Relaxed structures from a DFT study of one Cd atom on free-standing pristine hexagonal bilayer SiO2

They can include metastable forms and reference structures, such as a clean host or a free molecule. Learned potentials proposed many of the starting structures, and made any amorphous part.

A slab (CdO56Si28), relaxed in r2SCAN+rVV10:
85
Lattice="13.1546 4.5569 0 -10.5236 9.1137 0 0 0 18" pbc="T T F"
O -1.331 2.305 5.543
O 1.3 2.255 5.543
O 3.931 2.304 5.544
O -5.233 4.558 5.544
O 0.028 4.558 5.542
O 5.29 4.557 5.543
O 10.554 4.558 5.541
O -6.593 6.81 5.543
O -1.331 6.811 5.545
O 3.933 6.812 5.544
O 9.193 6.812 5.542
O -3.962 6.862 5.544
O 1.301 6.859 5.546
O 6.563 6.86 5.544
O -7.866 9.114 5.542
O -2.601 9.114 5.543
O 2.659 9.113 5.543
O -3.964 11.365 5.544
O -1.334 11.422 5.544
O 1.298 11.366 5.543
O 3.931 11.416 5.541
Si 2.629 1.519 6.079
Si -0.001 3.039 6.079
Si 5.26 3.038 6.08
Si -5.263 6.077 6.08
Si -0.001 6.076 6.081
Si 5.262 6.075 6.08
Si 10.523 6.076 6.078
Si -7.895 7.594 6.079
Si -2.631 7.596 6.081
Si 2.631 7.594 6.081
Si 7.892 7.595 6.08
Si -2.633 10.633 6.08
Si 2.63 10.633 6.078
Si -0.001 12.153 6.078
O 2.63 1.518 7.691
O 0 3.04 7.69
O 5.262 3.041 7.692
O -5.264 6.077 7.692
O -0.004 6.073 7.692
O 5.262 6.074 7.692
O 10.521 6.076 7.69
O -7.898 7.594 7.69
O -2.633 7.596 7.692
O 2.632 7.594 7.692
O 7.891 7.595 7.692
O -2.633 10.631 7.692
O 2.631 10.634 7.69
O -0.001 12.155 7.69
Si 2.63 1.519 9.302
Si -0.002 3.039 9.302
Si 5.261 3.039 9.304
Si -5.262 6.076 9.303
Si -0.001 6.075 9.304
Si 5.262 6.076 9.304
Si 10.521 6.077 9.301
Si -7.893 7.594 9.302
Si -2.631 7.595 9.304
Si 2.631 7.594 9.303
Si 7.891 7.595 9.303
Si -2.633 10.632 9.303
Si 2.63 10.632 9.301
Si -0.002 12.152 9.301
O -1.318 2.279 9.837
O 1.313 2.278 9.838
O 3.944 2.28 9.839
O 6.575 2.278 9.84
O -0.003 4.557 9.842
O 5.261 4.557 9.842
O 10.52 4.558 9.838
O -6.576 6.838 9.839
O -3.945 6.832 9.84
O -1.314 6.838 9.84
O 1.317 6.832 9.839
O 3.947 6.837 9.84
O 6.576 6.835 9.84
O 9.207 6.836 9.839
O -7.895 9.113 9.838
O -2.633 9.114 9.841
O 2.627 9.113 9.839
O 7.89 9.114 9.84
O -1.316 11.391 9.838
O 1.316 11.395 9.837
O 3.948 11.387 9.839
Cd 0.002 0.005 12.459

A slab (CdO56Si28), relaxed in r2SCAN+rVV10:
85
Lattice="13.1546 4.5569 0 -10.5236 9.1137 0 0 0 18" pbc="T T F"
O -1.322 2.324 5.539
O 1.309 2.302 5.539
O 3.939 2.324 5.539
O 6.57 2.302 5.539
O -5.25 4.592 5.539
O 0.012 4.591 5.539
O 5.274 4.592 5.539
O 10.536 4.592 5.539
O -6.584 6.859 5.54
O -3.953 6.881 5.539
O -1.322 6.859 5.539
O 1.309 6.881 5.539
O 3.94 6.859 5.539
O 6.571 6.881 5.539
O 9.201 6.859 5.539
O -7.88 9.149 5.54
O -2.619 9.149 5.539
O 2.643 9.149 5.539
O -1.322 11.438 5.539
O 1.309 11.416 5.539
O 3.94 11.438 5.539
Si 2.631 1.554 6.076
Si 0 3.073 6.076
Si 5.261 3.073 6.076
Si -5.262 6.111 6.076
Si 0 6.111 6.075
Si 5.261 6.111 6.076
Si 10.523 6.111 6.076
Si -7.893 7.63 6.076
Si -2.632 7.63 6.075
Si 2.631 7.63 6.075
Si 7.892 7.63 6.076
Si -2.631 10.668 6.075
Si 2.631 10.668 6.076
Si -0.001 12.187 6.076
O 2.631 1.554 7.688
O 0 3.073 7.687
O 5.262 3.073 7.688
O -5.262 6.111 7.687
O 0 6.111 7.687
O 5.261 6.111 7.688
O 10.523 6.11 7.688
O -7.894 7.63 7.688
O -2.632 7.629 7.687
O 2.631 7.63 7.687
O 7.892 7.63 7.688
O -2.632 10.668 7.687
O 2.63 10.668 7.687
O -0.001 12.187 7.687
Si 2.631 1.554 9.299
Si 0 3.072 9.299
Si 5.261 3.073 9.299
Si -5.263 6.11 9.299
Si 0 6.109 9.298
Si 5.262 6.111 9.299
Si 10.523 6.111 9.299
Si -7.893 7.63 9.299
Si -2.632 7.629 9.298
Si 2.631 7.629 9.298
Si 7.892 7.63 9.299
Si -2.632 10.668 9.298
Si 2.631 10.668 9.299
Si -0.001 12.187 9.299
O -1.315 2.311 9.835
O 1.316 2.315 9.836
O 3.947 2.312 9.836
O 6.578 2.315 9.836
O -5.265 4.592 9.836
O -0.003 4.591 9.835
O 5.259 4.592 9.835
O 10.521 4.592 9.836
O -6.577 6.872 9.836
O -3.946 6.868 9.835
O -1.315 6.871 9.834
O 1.316 6.868 9.834
O 3.947 6.872 9.836
O 6.578 6.868 9.836
O 9.209 6.872 9.836
O -7.895 9.149 9.836
O -2.634 9.148 9.834
O 2.629 9.149 9.835
O -1.315 11.426 9.835
O 1.316 11.429 9.835
O 3.947 11.426 9.836
Cd -0.006 9.134 12.461

A slab (CdO56Si28), relaxed in r2SCAN+rVV10:
85
Lattice="13.1546 4.5569 0 -10.5236 9.1137 0 0 0 18" pbc="T T F"
O -1.295 2.28 5.541
O 1.336 2.257 5.542
O 3.967 2.28 5.541
O -5.222 4.547 5.541
O 0.041 4.547 5.542
O 5.302 4.547 5.541
O 10.564 4.547 5.541
O -6.557 6.814 5.542
O -3.926 6.837 5.542
O -1.295 6.814 5.542
O 1.336 6.837 5.542
O 3.967 6.814 5.541
O 6.598 6.837 5.541
O 9.229 6.814 5.541
O -7.852 9.104 5.542
O -2.591 9.104 5.541
O 2.671 9.104 5.542
O -3.926 11.371 5.541
O -1.295 11.394 5.541
O 1.336 11.371 5.541
O 3.967 11.394 5.542
Si 2.658 1.509 6.078
Si 0.027 3.028 6.078
Si 5.289 3.028 6.078
Si -5.235 6.066 6.078
Si 0.027 6.066 6.079
Si 5.289 6.066 6.078
Si 10.551 6.066 6.078
Si -7.866 7.585 6.079
Si -2.604 7.585 6.078
Si 2.658 7.585 6.078
Si 7.92 7.585 6.078
Si -2.604 10.623 6.078
Si 2.658 10.623 6.078
Si 0.027 12.142 6.078
O 2.658 1.509 7.69
O 0.027 3.028 7.69
O 5.289 3.028 7.689
O -5.235 6.066 7.69
O 0.027 6.066 7.69
O 5.289 6.066 7.689
O 10.551 6.066 7.689
O -7.866 7.585 7.69
O -2.604 7.585 7.69
O 2.658 7.585 7.69
O 7.92 7.585 7.689
O -2.604 10.623 7.689
O 2.658 10.623 7.69
O 0.027 12.142 7.689
Si 2.658 1.509 9.302
Si 0.027 3.028 9.302
Si 5.288 3.027 9.301
Si -5.235 6.066 9.302
Si 0.027 6.066 9.302
Si 5.288 6.067 9.301
Si 10.552 6.067 9.301
Si -7.866 7.585 9.302
Si -2.604 7.585 9.302
Si 2.658 7.585 9.302
Si 7.92 7.586 9.301
Si -2.604 10.622 9.301
Si 2.658 10.623 9.302
Si 0.028 12.141 9.301
O -1.287 2.267 9.838
O 1.344 2.271 9.838
O 3.974 2.267 9.838
O -5.237 4.547 9.838
O 0.025 4.547 9.838
O 5.286 4.547 9.837
O 10.549 4.547 9.837
O -6.549 6.828 9.838
O -3.918 6.824 9.838
O -1.287 6.827 9.838
O 1.343 6.824 9.838
O 3.974 6.827 9.838
O 6.605 6.824 9.837
O 9.237 6.828 9.837
O -7.868 9.104 9.838
O -2.606 9.104 9.838
O 2.656 9.104 9.838
O -3.919 11.383 9.837
O -1.287 11.38 9.837
O 1.344 11.384 9.838
O 3.975 11.38 9.838
Cd 7.922 4.545 12.459

A slab (CdO56Si28), relaxed in r2SCAN+rVV10:
85
Lattice="13.1546 4.5569 0 -10.5236 9.1137 0 0 0 18" pbc="T T F"
O 3.946 2.294 6.828
O 0.001 4.565 6.828
O -6.573 6.83 6.828
O 9.194 6.829 6.828
O 2.643 9.106 6.828
O -1.324 11.39 6.828
O -1.329 2.294 6.867
O 1.314 2.285 6.867
O -5.255 4.557 6.856
O 5.278 4.559 6.852
O 10.516 4.554 6.868
O -3.946 6.836 6.852
O -1.318 6.836 6.852
O 1.31 6.842 6.857
O 3.938 6.821 6.852
O 6.567 6.85 6.852
O -7.874 9.117 6.868
O -2.632 9.113 6.853
O -3.951 11.386 6.857
O 1.308 11.375 6.868
O 3.951 11.389 6.867
Si 2.643 1.531 7.388
Si 5.261 3.04 7.387
Si -0.005 3.054 7.388
Si -5.262 6.077 7.387
Si -0.003 6.077 7.387
Si 5.261 6.076 7.389
Si 10.506 6.082 7.388
Si -7.878 7.59 7.388
Si -2.632 7.595 7.389
Si 2.631 7.594 7.387
Si 7.89 7.595 7.387
Si -2.632 10.631 7.387
Si 2.634 10.616 7.388
Si -0.014 12.141 7.388
Cd -0.001 0 9
O 2.696 1.562 9
O 5.25 3.037 9
O -0.005 3.115 9
O -5.27 6.083 9
O -0.005 6.066 9
O 5.261 6.077 9
O 10.454 6.113 9
O -7.826 7.559 9
O -2.633 7.594 9
O 2.635 7.604 9
O 7.897 7.588 9
O -2.623 10.635 9
O 2.635 10.556 9
O -0.066 12.11 9
Si 2.643 1.531 10.612
Si 5.261 3.04 10.613
Si -0.004 3.055 10.612
Si -5.262 6.077 10.613
Si -0.003 6.077 10.613
Si 5.261 6.076 10.611
Si 10.506 6.082 10.612
Si -7.878 7.59 10.612
Si -2.632 7.595 10.611
Si 2.632 7.594 10.613
Si 7.89 7.595 10.613
Si -2.632 10.631 10.613
Si 2.634 10.616 10.612
Si -0.014 12.141 10.612
O -1.327 2.291 11.132
O 1.316 2.288 11.132
O -5.259 4.557 11.144
O 5.274 4.559 11.148
O 10.514 4.554 11.132
O -3.945 6.832 11.148
O -1.316 6.839 11.148
O 1.312 6.84 11.143
O 3.94 6.823 11.148
O 6.569 6.846 11.148
O -7.877 9.117 11.132
O -2.637 9.113 11.148
O -3.95 11.389 11.144
O 1.309 11.377 11.132
O 3.952 11.387 11.133
O 3.947 2.291 11.172
O -0.002 4.565 11.172
O -6.571 6.832 11.172
O 9.196 6.832 11.172
O 2.64 9.106 11.172
O -1.323 11.388 11.172
